Relaxed structures from a DFT study of these cases:
- interstitial O in TaC (Fm-3m)
- a neutral C vacancy in TaC (Fm-3m)
- O trapped at a vacancy of C in TaC (Fm-3m)
- a neutral Ta vacancy in TaC (Fm-3m)
- O trapped at a vacancy of Ta in TaC (Fm-3m)
- O migration by the interstitial mechanism in TaC (Fm-3m)

They can include metastable forms, forms that only their symmetry keeps from distorting, and reference structures, such as a clean host or a free molecule. Many lattices were held, and may come from another functional. Learned potentials proposed many of the starting structures, and made any amorphous part.

A supercell (64 C, 1 O and 64 Ta atoms), relaxed in r2SCAN:
129
Lattice="0 8.9341 8.9341 8.9341 0 8.9341 8.9341 8.9341 0" pbc="T T T"
Ta 4.446 4.445 0.04
C 1.978 1.981 1.98
C 4.511 4.51 2.24
C 6.702 6.701 2.234
C 8.902 8.902 2.232
O 2.774 2.772 2.774
Ta 4.446 0.04 4.446
Ta 0.039 4.445 4.446
C 4.511 2.24 4.511
C 2.24 4.51 4.511
Ta 4.474 4.474 4.475
C 6.714 4.472 4.473
C 4.472 6.714 4.473
Ta 6.696 6.696 4.487
C 8.934 6.698 4.47
C 6.699 8.934 4.47
Ta 8.946 8.946 4.473
C 11.163 8.942 4.455
C 8.942 11.163 4.456
Ta 11.137 11.137 4.685
C 6.702 2.233 6.702
C 4.473 4.472 6.715
Ta 6.696 4.487 6.697
C 8.934 4.47 6.699
C 2.233 6.701 6.702
Ta 4.487 6.696 6.697
C 6.706 6.706 6.706
Ta 8.923 6.699 6.699
C 11.17 6.699 6.699
C 4.47 8.934 6.699
Ta 6.699 8.923 6.699
C 8.93 8.93 6.707
Ta 11.175 8.921 6.72
C 13.404 8.931 6.701
C 6.699 11.17 6.7
Ta 8.921 11.175 6.72
Ta 13.419 11.175 6.73
C 8.931 13.404 6.701
Ta 11.175 13.419 6.731
C 11.167 11.167 6.753
C 8.902 2.232 8.902
C 6.699 4.47 8.934
Ta 8.946 4.473 8.947
C 11.163 4.455 8.942
C 4.47 6.699 8.934
Ta 6.699 6.699 8.923
C 8.93 6.707 8.931
Ta 11.175 6.719 8.921
C 13.404 6.7 8.931
C 2.232 8.902 8.902
Ta 4.473 8.946 8.947
C 6.707 8.93 8.93
Ta 8.933 8.933 8.933
C 11.167 8.94 8.941
Ta 13.404 8.94 8.941
C 15.627 8.928 8.929
C 4.455 11.163 8.943
Ta 6.719 11.175 8.922
C 8.941 11.166 8.941
Ta 11.167 11.167 8.908
C 13.397 11.165 8.943
Ta 15.627 11.166 8.942
C 6.701 13.404 8.932
Ta 8.941 13.403 8.941
C 11.165 13.396 8.943
Ta 13.397 13.397 8.948
C 8.929 15.627 8.929
Ta 11.167 15.627 8.942
Ta 11.137 4.682 11.137
Ta 4.686 11.138 11.139
Ta 17.742 11.122 11.122
Ta 11.121 17.743 11.121
C 8.942 4.455 11.163
C 6.699 6.699 11.17
Ta 8.921 6.718 11.176
Ta 13.419 6.729 11.175
C 11.167 6.751 11.167
C 4.455 8.943 11.164
Ta 6.719 8.921 11.175
C 8.941 8.94 11.167
Ta 11.167 8.906 11.167
C 13.397 8.943 11.166
Ta 15.627 8.941 11.167
C 6.753 11.167 11.168
Ta 8.907 11.167 11.168
C 11.169 11.168 11.169
Ta 13.412 11.164 11.165
C 15.581 11.171 11.172
Ta 6.731 13.419 11.175
C 8.943 13.396 11.166
Ta 11.165 13.412 11.165
C 13.403 13.403 11.175
Ta 15.644 13.398 11.179
Ta 8.942 15.626 11.167
C 11.171 15.582 11.171
Ta 13.398 15.644 11.179
C 8.931 6.7 13.404
Ta 11.175 6.729 13.419
C 6.701 8.931 13.404
Ta 8.941 8.94 13.404
C 11.165 8.942 13.397
Ta 13.397 8.947 13.397
Ta 6.73 11.175 13.419
C 8.943 11.165 13.397
Ta 11.165 11.164 13.413
C 13.403 11.175 13.404
Ta 15.644 11.179 13.399
Ta 8.948 13.397 13.397
C 11.175 13.403 13.404
Ta 13.392 13.392 13.392
C 15.639 13.403 13.403
Ta 11.179 15.644 13.398
C 13.403 15.639 13.403
Ta 15.628 15.628 13.415
C 8.929 8.928 15.627
Ta 11.167 8.941 15.627
Ta 8.942 11.166 15.627
C 11.171 11.171 15.582
Ta 13.398 11.179 15.644
Ta 11.179 13.398 15.644
C 13.403 13.403 15.639
Ta 15.628 13.415 15.629
Ta 13.415 15.628 15.629
C 15.634 15.633 15.634
Ta 17.851 15.627 15.627
Ta 15.627 17.85 15.628
Ta 11.121 11.121 17.743
Ta 17.85 17.85 17.85
Ta 15.627 15.627 17.851

A supercell (64 C, 1 O and 64 Ta atoms), relaxed in r2SCAN:
129
Lattice="0 8.9341 8.9341 8.9341 0 8.9341 8.9341 8.9341 0" pbc="T T T"
Ta 4.449 4.473 0.032
C 1.487 0.919 0.919
Ta 0.104 2.075 2.076
C 4.464 4.473 2.241
Ta 4.481 6.705 2.245
C 6.686 6.685 2.238
Ta 8.895 6.695 2.241
C 8.847 8.803 2.32
O 2.361 2.53 2.531
Ta 0.034 4.43 4.431
Ta 6.739 11.166 4.439
C 8.958 11.159 4.415
Ta 4.449 0.031 4.474
C 4.464 2.24 4.474
C 2.242 4.486 4.487
Ta 4.458 4.455 4.456
C 6.7 4.469 4.47
Ta 2.232 6.723 4.5
C 4.473 6.708 4.478
Ta 6.706 6.689 4.474
C 8.925 6.681 4.482
Ta 11.146 6.662 4.524
C 6.705 8.929 4.471
C 11.181 8.922 4.524
Ta 8.962 8.951 4.477
Ta 11.164 11.171 4.63
Ta 4.481 2.244 6.706
C 6.686 2.237 6.686
Ta 8.895 2.24 6.696
Ta 2.232 4.499 6.724
C 4.473 4.477 6.708
Ta 6.706 4.473 6.69
C 8.925 4.481 6.682
Ta 11.146 4.523 6.663
C 2.226 6.708 6.708
Ta 4.474 6.698 6.698
C 6.694 6.703 6.703
Ta 8.92 6.708 6.709
C 11.168 6.715 6.716
Ta 2.237 8.907 6.674
C 4.463 8.943 6.706
Ta 6.686 8.931 6.705
C 8.925 8.933 6.707
Ta 11.173 8.922 6.712
C 13.402 8.932 6.71
Ta 15.616 8.934 6.687
Ta 4.519 11.182 6.663
C 6.716 11.165 6.691
Ta 8.92 11.171 6.731
C 11.167 11.177 6.74
C 8.932 13.396 6.694
C 8.848 2.319 8.804
C 6.705 4.47 8.93
C 11.181 4.523 8.923
Ta 2.237 6.673 8.907
C 4.463 6.705 8.943
Ta 6.686 6.704 8.931
C 8.925 6.706 8.934
Ta 11.173 6.711 8.922
C 13.402 6.709 8.932
Ta 15.616 6.686 8.935
Ta 4.516 8.92 8.921
C 6.705 8.935 8.936
Ta 8.913 8.942 8.942
C 11.156 8.946 8.947
Ta 13.401 8.938 8.938
C 15.584 8.919 8.92
Ta 17.737 8.874 8.874
C 4.451 11.177 8.936
Ta 6.661 11.164 8.938
C 8.927 11.17 8.934
Ta 11.189 11.175 8.905
C 13.409 11.173 8.94
Ta 15.623 11.167 8.935
C 6.702 13.398 8.927
Ta 8.951 13.398 8.941
C 11.166 13.402 8.94
Ta 13.386 13.41 8.947
C 8.919 15.612 8.928
Ta 8.962 4.476 8.952
C 2.195 8.968 8.969
Ta 8.905 11.143 11.143
C 15.717 11.146 11.147
Ta 6.739 4.438 11.166
C 8.959 4.413 11.16
Ta 11.164 4.63 11.171
Ta 4.518 6.662 11.182
C 6.716 6.69 11.166
Ta 8.92 6.73 11.172
C 11.167 6.739 11.178
C 4.451 8.935 11.177
Ta 6.662 8.938 11.165
C 8.927 8.933 11.17
Ta 11.189 8.904 11.175
C 13.409 8.939 11.174
Ta 15.623 8.935 11.168
Ta 4.585 11.182 11.182
C 6.715 11.159 11.16
C 11.168 11.17 11.17
Ta 13.391 11.176 11.176
Ta 6.7 13.385 11.177
C 8.932 13.383 11.162
Ta 11.172 13.412 11.165
C 13.425 13.389 11.164
C 11.174 15.574 11.185
Ta 11.243 17.63 11.337
C 8.932 6.693 13.397
C 6.702 8.926 13.399
Ta 8.951 8.94 13.399
C 11.166 8.94 13.402
Ta 13.386 8.947 13.411
Ta 6.7 11.177 13.386
C 8.932 11.162 13.384
Ta 11.173 11.164 13.412
C 13.425 11.163 13.389
Ta 8.933 13.38 13.381
C 11.17 13.39 13.391
Ta 13.399 13.379 13.38
C 15.644 13.396 13.397
C 13.415 15.624 13.411
Ta 15.646 15.619 13.4
C 8.919 8.927 15.613
C 11.174 11.185 15.575
C 13.415 13.411 15.625
Ta 15.646 13.4 15.62
Ta 13.41 15.626 15.626
C 15.628 15.627 15.628
Ta 17.857 15.613 15.613
Ta 11.243 11.336 17.631

A supercell (63 C, 1 O and 64 Ta atoms), relaxed in r2SCAN:
128
Lattice="0 8.9341 8.9341 8.9341 0 8.9341 8.9341 8.9341 0" pbc="T T T"
Ta 0.019 0.019 0.02
Ta 4.447 4.447 0.021
O 2.226 2.229 2.234
C 4.456 4.455 2.232
Ta 6.695 4.472 2.233
Ta 4.472 6.695 2.233
C 6.7 6.7 2.233
Ta 8.928 6.704 2.234
Ta 6.704 8.929 2.234
C 8.945 8.945 2.233
Ta 4.447 0.021 4.447
Ta 0.021 4.446 4.447
Ta 4.447 4.447 4.448
Ta 8.954 8.954 4.446
C 4.456 2.234 4.456
Ta 6.695 2.233 4.472
C 2.233 4.456 4.456
C 6.702 4.47 4.47
Ta 2.233 6.696 4.472
C 4.47 6.702 4.47
Ta 6.702 6.702 4.478
C 8.931 6.699 4.47
Ta 11.167 6.7 4.474
C 6.699 8.931 4.47
C 11.168 8.945 4.456
Ta 6.699 11.166 4.474
C 8.945 11.168 4.456
Ta 11.171 11.171 4.614
Ta 4.472 2.233 6.696
C 6.7 2.233 6.7
Ta 8.928 2.234 6.705
Ta 2.233 4.472 6.696
C 4.47 4.47 6.702
Ta 6.701 4.478 6.702
C 8.931 4.47 6.7
Ta 11.167 4.474 6.7
C 2.233 6.7 6.701
Ta 4.478 6.701 6.702
C 6.701 6.701 6.701
Ta 8.922 6.699 6.699
C 11.167 6.7 6.701
Ta 2.233 8.928 6.705
C 4.47 8.931 6.7
Ta 6.699 8.922 6.699
C 8.931 8.931 6.701
Ta 11.168 8.927 6.7
C 13.403 8.931 6.701
Ta 4.473 11.167 6.701
C 6.7 11.167 6.7
Ta 8.927 11.168 6.701
C 11.167 11.167 6.715
C 8.931 13.403 6.701
Ta 6.704 2.233 8.929
C 8.944 2.233 8.945
C 6.699 4.47 8.932
C 11.168 4.456 8.946
Ta 2.233 6.705 8.929
C 4.47 6.699 8.932
Ta 6.699 6.699 8.922
C 8.931 6.7 8.932
Ta 11.168 6.701 8.927
C 13.403 6.701 8.931
C 2.232 8.944 8.946
C 6.7 8.931 8.932
Ta 8.946 8.946 8.947
C 11.167 8.932 8.932
Ta 13.39 8.944 8.944
C 15.633 8.931 8.931
C 4.456 11.167 8.945
Ta 6.699 11.167 8.927
C 8.931 11.168 8.932
Ta 11.164 11.163 8.892
C 13.402 11.167 8.933
C 6.701 13.403 8.931
Ta 8.944 13.39 8.944
C 11.167 13.402 8.933
Ta 13.39 13.391 8.944
C 8.931 15.633 8.931
Ta 8.954 4.446 8.954
Ta 4.446 8.954 8.954
Ta 6.7 4.474 11.167
C 8.945 4.455 11.167
Ta 11.171 4.614 11.171
Ta 4.473 6.7 11.167
C 6.7 6.7 11.167
Ta 8.927 6.7 11.168
C 11.167 6.714 11.167
C 4.455 8.944 11.168
Ta 6.7 8.927 11.168
C 8.931 8.932 11.168
Ta 11.163 8.891 11.164
C 13.402 8.932 11.168
Ta 4.614 11.172 11.171
C 6.714 11.167 11.167
Ta 8.891 11.164 11.164
C 11.166 11.167 11.168
Ta 13.442 11.171 11.171
C 15.619 11.168 11.168
Ta 17.718 11.164 11.164
C 8.932 13.402 11.168
Ta 11.171 13.443 11.171
C 13.402 13.403 11.167
C 11.167 15.62 11.168
Ta 11.164 17.72 11.164
C 8.931 6.701 13.403
C 6.701 8.931 13.403
Ta 8.943 8.943 13.39
C 11.167 8.932 13.402
Ta 13.391 8.944 13.391
C 8.932 11.167 13.402
Ta 11.171 11.17 13.444
C 13.402 11.167 13.403
Ta 8.944 13.391 13.391
C 11.166 13.402 13.403
Ta 13.388 13.388 13.389
C 15.634 13.403 13.404
C 13.403 15.634 13.403
Ta 15.636 15.636 13.413
C 8.931 8.931 15.633
C 11.167 11.168 15.621
C 13.403 13.403 15.634
Ta 15.636 13.412 15.635
Ta 13.413 15.635 15.636
C 15.633 15.633 15.634
Ta 17.857 15.633 15.633
Ta 15.633 17.857 15.634
Ta 11.164 11.165 17.721
Ta 15.633 15.634 17.857

A supercell (64 C, 1 O and 63 Ta atoms), relaxed in r2SCAN:
128
Lattice="0 8.9341 8.9341 8.9341 0 8.9341 8.9341 8.9341 0" pbc="T T T"
Ta 2.165 2.172 0.015
Ta 2.17 0.005 2.17
C 2.225 2.227 2.232
C 4.465 4.47 2.228
Ta 6.695 4.478 2.22
C 6.715 6.698 2.235
Ta 2.231 4.458 2.251
Ta 6.766 8.922 2.251
C 8.989 8.941 2.398
C 6.697 8.935 4.442
C 4.461 2.236 4.462
Ta 6.695 2.239 4.466
Ta 2.232 2.252 4.452
C 2.228 4.467 4.468
Ta 4.463 4.471 4.465
C 6.702 4.472 4.46
Ta 8.934 4.454 4.479
Ta 2.233 6.683 4.478
C 4.464 6.705 4.465
Ta 6.691 6.714 4.451
C 8.934 6.697 4.472
Ta 8.964 8.94 4.548
C 11.173 8.931 4.476
Ta 13.374 8.935 4.466
Ta 6.703 11.152 4.482
C 8.934 11.167 4.471
Ta 8.93 13.394 4.473
Ta 4.465 2.238 6.691
C 6.693 2.256 6.676
Ta 2.233 4.473 6.682
C 4.462 4.473 6.698
Ta 6.696 4.478 6.695
C 8.932 4.46 6.701
C 2.226 6.699 6.704
Ta 4.475 6.707 6.715
C 6.692 6.706 6.698
Ta 8.919 6.711 6.705
C 11.173 6.693 6.702
C 4.45 8.935 6.703
Ta 6.709 8.937 6.674
C 8.936 8.932 6.732
Ta 11.165 8.922 6.734
C 13.396 8.934 6.693
C 6.696 11.173 6.696
Ta 8.931 11.15 6.724
C 11.169 11.168 6.697
Ta 6.7 13.394 6.715
C 8.935 13.398 6.7
Ta 8.926 2.177 6.762
C 15.515 9.052 8.819
C 8.912 2.273 8.937
Ta 6.705 2.356 8.892
Ta 13.367 4.435 8.935
C 6.7 4.503 8.936
Ta 8.945 4.523 8.925
C 11.16 4.462 8.935
C 4.458 6.708 8.934
Ta 6.711 6.67 8.947
C 8.937 6.717 8.941
Ta 11.155 6.706 8.926
C 13.408 6.69 8.931
Ta 2.166 6.764 8.928
C 2.274 8.929 8.94
C 6.712 8.935 8.934
Ta 8.911 8.932 8.937
C 11.169 8.924 8.944
Ta 13.389 8.942 8.933
Ta 4.543 8.957 8.912
C 8.937 11.136 8.936
C 4.453 11.166 8.932
Ta 6.708 11.19 8.922
C 13.399 11.174 8.932
Ta 8.972 13.318 8.928
C 6.696 13.424 8.934
C 11.173 13.397 8.934
Ta 13.375 13.398 8.93
C 8.985 15.472 8.928
Ta 6.771 15.615 8.948
Ta 11.173 11.141 8.954
O 16.66 8.541 9.326
Ta 8.929 2.189 11.113
Ta 6.705 4.48 11.162
C 8.931 4.457 11.168
Ta 4.45 6.716 11.151
C 6.698 6.702 11.166
Ta 8.949 6.701 11.164
C 11.175 6.696 11.171
Ta 13.393 6.716 11.151
C 4.46 8.933 11.159
Ta 6.705 8.927 11.204
C 8.937 8.928 11.154
Ta 11.165 8.938 11.154
C 13.411 8.937 11.176
Ta 4.468 11.152 11.168
C 6.694 11.171 11.161
Ta 8.919 11.164 11.15
C 11.171 11.164 11.174
Ta 13.416 11.154 11.173
C 15.638 11.162 11.154
C 8.934 13.396 11.169
Ta 11.176 13.383 11.189
C 13.402 13.404 11.166
Ta 8.974 15.629 11.17
C 11.174 15.632 11.17
Ta 8.949 8.94 13.348
Ta 6.698 6.704 13.385
C 8.934 6.699 13.409
C 6.701 8.934 13.366
C 11.16 8.93 13.409
Ta 13.367 8.93 13.426
C 8.931 11.164 13.406
Ta 11.166 11.181 13.386
C 13.399 11.165 13.404
C 11.165 13.396 13.404
Ta 13.402 13.4 13.403
C 15.636 13.398 13.402
Ta 11.181 15.611 13.419
C 13.401 15.636 13.398
Ta 6.711 8.965 15.51
C 8.909 8.934 15.597
C 11.157 11.164 15.637
Ta 13.396 11.163 15.632
Ta 11.167 13.405 15.619
C 13.399 13.397 15.637
Ta 13.421 15.633 15.649
C 15.636 15.649 15.643
Ta 11.091 8.926 15.7
Ta 17.853 15.682 15.683

A supercell (64 C, 1 O and 63 Ta atoms), relaxed in r2SCAN:
128
Lattice="0 8.9341 8.9341 8.9341 0 8.9341 8.9341 8.9341 0" pbc="T T T"
Ta 4.485 4.486 0.001
C 8.936 8.945 1.831
C 2.236 2.223 2.223
Ta 2.23 4.45 2.23
C 4.467 4.467 2.237
C 6.699 6.695 2.234
Ta 0.009 2.274 2.273
Ta 6.657 8.934 2.278
Ta 11.118 8.937 2.338
Ta 2.23 2.231 4.45
Ta 6.704 6.707 4.449
Ta 4.485 0.001 4.488
C 4.467 2.237 4.467
C 2.232 4.465 4.465
Ta 4.469 4.469 4.47
C 6.7 4.467 4.467
Ta 8.929 4.478 4.478
Ta 2.233 6.696 4.469
C 4.471 6.697 4.465
C 8.931 6.708 4.458
Ta 4.493 8.933 4.474
C 6.703 8.937 4.474
Ta 8.91 8.935 4.489
C 11.161 8.936 4.457
C 8.928 11.171 4.476
Ta 11.174 8.934 6.631
C 6.699 2.234 6.695
Ta 2.233 4.469 6.696
C 4.471 4.465 6.697
Ta 6.704 4.45 6.707
C 8.931 4.458 6.708
C 2.233 6.708 6.709
Ta 4.451 6.73 6.73
C 6.7 6.689 6.689
Ta 8.952 6.692 6.691
C 11.178 6.692 6.692
Ta 13.399 6.727 6.727
C 4.455 8.933 6.705
Ta 6.708 8.939 6.681
C 8.943 8.926 6.677
C 13.422 8.934 6.713
Ta 4.439 11.135 6.738
Ta 13.404 11.141 6.728
C 6.694 11.172 6.697
Ta 8.944 11.155 6.685
C 11.176 11.168 6.693
Ta 6.701 13.401 6.705
C 8.936 13.401 6.699
Ta 0.018 6.751 6.751
C 8.937 1.831 8.945
Ta 6.658 2.278 8.934
Ta 11.12 2.338 8.937
Ta 4.492 4.473 8.933
C 6.703 4.475 8.937
Ta 8.911 4.49 8.934
C 11.162 4.457 8.935
Ta 11.174 6.631 8.934
C 4.454 6.705 8.933
Ta 6.708 6.682 8.94
C 8.944 6.678 8.926
C 13.422 6.712 8.934
O 2.405 8.922 8.923
Ta 4.602 8.923 8.922
C 6.733 8.923 8.922
Ta 8.92 8.941 8.941
C 11.198 8.929 8.929
Ta 13.358 8.933 8.933
C 8.949 11.142 8.922
C 4.446 11.158 8.934
Ta 6.716 11.163 8.928
Ta 11.185 11.216 8.939
C 13.398 11.169 8.937
Ta 8.906 13.337 8.935
C 6.699 13.392 8.937
C 11.162 13.406 8.932
Ta 11.096 15.527 8.926
Ta 6.763 15.629 8.933
C 8.945 15.576 8.927
C 16.009 8.953 8.954
C 17.312 9.486 9.486
Ta 4.438 6.739 11.134
Ta 13.404 6.729 11.14
C 8.949 8.923 11.142
Ta 4.443 11.13 11.129
Ta 8.953 15.642 11.128
C 8.928 4.477 11.17
C 6.694 6.697 11.172
Ta 8.944 6.684 11.155
C 11.176 6.692 11.168
C 4.445 8.934 11.156
Ta 6.717 8.929 11.162
Ta 11.185 8.939 11.217
C 13.398 8.937 11.169
C 6.695 11.173 11.173
Ta 8.937 11.162 11.161
C 11.167 11.172 11.172
Ta 13.391 11.152 11.152
C 15.624 11.182 11.182
Ta 6.705 13.405 11.163
C 8.93 13.395 11.168
Ta 11.16 13.409 11.169
C 13.396 13.406 11.173
Ta 15.625 13.412 11.172
C 11.165 15.649 11.151
Ta 8.906 8.936 13.337
Ta 6.701 6.705 13.399
C 8.936 6.7 13.401
C 6.699 8.937 13.392
C 11.162 8.932 13.407
Ta 6.705 11.163 13.406
C 8.93 11.169 13.394
Ta 11.16 11.17 13.408
C 13.396 11.174 13.406
Ta 15.626 11.173 13.412
C 11.163 13.403 13.403
Ta 13.402 13.41 13.408
C 15.63 13.405 13.405
Ta 17.862 13.403 13.403
Ta 11.167 15.639 13.387
C 13.4 15.635 13.401
Ta 11.097 8.926 15.528
Ta 6.763 8.933 15.629
C 8.944 8.926 15.575
Ta 8.953 11.128 15.642
C 11.165 11.151 15.649
Ta 11.166 13.386 15.639
C 13.4 13.401 15.635
C 15.642 15.635 15.635
